Relaxed crystal structures

Au2BiP2 (C2/m), relaxed in r2SCAN+rVV10:
{"group": "C2/m", "cell": {"a": 6.135, "b": 15.45, "c": 5.003, "beta": 112.12}, "sites": [["Au", "4e", 0.25, 0.25, 0], ["Au", "4h", 0, 0.1391, 0.5], ["Bi", "4i", 0.2504, 0, 0.9754], ["P", "8j", 0.1809, 0.3629, 0.6624]]}

BiPO4 (P21/m), relaxed in r2SCAN+rVV10:
{"group": "P2_1/m", "cell": {"a": 4.837, "b": 7.077, "c": 4.68, "beta": 96.23}, "sites": [["Bi", "2e", 0.1328, 0.25, 0.1645], ["P", "2e", 0.6255, 0.25, 0.689], ["O", "2e", 0.3195, 0.25, 0.7567], ["O", "2e", 0.6103, 0.25, 0.3604], ["O", "4f", 0.7901, 0.0796, 0.8245]]}

Cs4AuBi3 (P21), relaxed in r2SCAN+rVV10:
{"group": "P2_1", "cell": {"a": 11.737, "b": 7.562, "c": 8.543, "beta": 91.54}, "sites": [["Cs", "2a", 0.0814, 0.3368, 0.5927], ["Cs", "2a", 0.5294, 0.6057, 0.1554], ["Cs", "2a", 0.3868, 0.2505, 0.4053], ["Cs", "2a", 0.129, 0.9, 0.9646], ["Au", "2a", 0.2158, 0.6121, 0.2792], ["Bi", "2a", 0.2064, 0.3988, 1.0178], ["Bi", "2a", 0.3574, 0.5758, 0.7802], ["Bi", "2a", 0.2446, 0.8182, 0.541]]}

Cs4Au2BiP (Amm2), relaxed in r2SCAN+rVV10:
{"group": "Amm2", "cell": {"a": 6.964, "b": 11.316, "c": 7.758}, "sites": [["Cs", "4d", 0, 0.1637, 0.705], ["Cs", "4e", 0.5, 0.1736, 0.3718], ["Au", "4c", 0.2795, 0, 0.0078], ["Bi", "2a", 0, 0, 0.2593], ["P", "2b", 0.5, 0, 0.7742]]}

Cs4AuBi3 (C2), no spin, relaxed in r2SCAN+rVV10:
{"group": "C2", "cell": {"a": 25.206, "b": 8.66, "c": 7.025, "beta": 106.9}, "sites": [["Cs", "4c", 0.0784, 0.2109, 0.0841], ["Cs", "4c", 0.0776, 0.8484, 0.5773], ["Cs", "4c", 0.1667, 0.681, 0.188], ["Cs", "4c", 0.16, 0.4066, 0.6475], ["Au", "4c", -0.0014, 0.5258, 0.2533], ["Bi", "2a", 0, 0.7665, 0], ["Bi", "2b", 0, 0.2777, 0.5], ["Bi", "4c", 0.196, 0.0392, -0.0661], ["Bi", "4c", 0.2517, 0.7864, 0.7677]]}

Cs5AuBi2 (R-3m), relaxed in r2SCAN+rVV10:
{"group": "R-3m", "cell": {"a": 6.472, "c": 30.443}, "sites": [["Au", "3a", 0, 0, 0], ["Bi", "6c", 0, 0, 0.0897], ["Cs", "3b", 0, 0, 0.5], ["Cs", "6c", 0, 0, 0.3598], ["Cs", "6c", 0, 0, 0.2159]]}

K4AuBi3 (C2), no spin, relaxed in r2SCAN+rVV10:
{"group": "C2", "cell": {"a": 23.145, "b": 8.348, "c": 6.526, "beta": 107.44}, "sites": [["K", "4c", 0.0785, 0.208, 0.0929], ["K", "4c", 0.0762, 0.8509, 0.5685], ["K", "4c", 0.1664, 0.6898, 0.165], ["K", "4c", 0.1591, 0.4147, 0.6584], ["Au", "4c", -0.0057, 0.5285, 0.2475], ["Bi", "2a", 0, 0.7903, 0], ["Bi", "2b", 0, 0.2618, 0.5], ["Bi", "4c", 0.1907, 0.0486, 0.9122], ["Bi", "4c", 0.2531, 0.7884, 0.7389]]}

BiAuO2 (C2/c), relaxed in r2SCAN:
{"group": "C2/c", "cell": {"a": 6.384, "b": 8.168, "c": 5.878, "beta": 85.87}, "sites": [["Bi", "4e", 0, 0.1215, 0.25], ["Au", "4b", 0, 0.5, 0], ["O", "8f", 0.1894, 0.9505, 0.0522]]}

BaAuBi (P63/mmc), relaxed in r2SCAN+rVV10:
{"group": "P6_3/mmc", "cell": {"a": 4.906, "c": 9.282}, "sites": [["Ba", "2a", 0, 0, 0], ["Au", "2d", "1/3", "2/3", 0.75], ["Bi", "2c", "1/3", "2/3", 0.25]]}
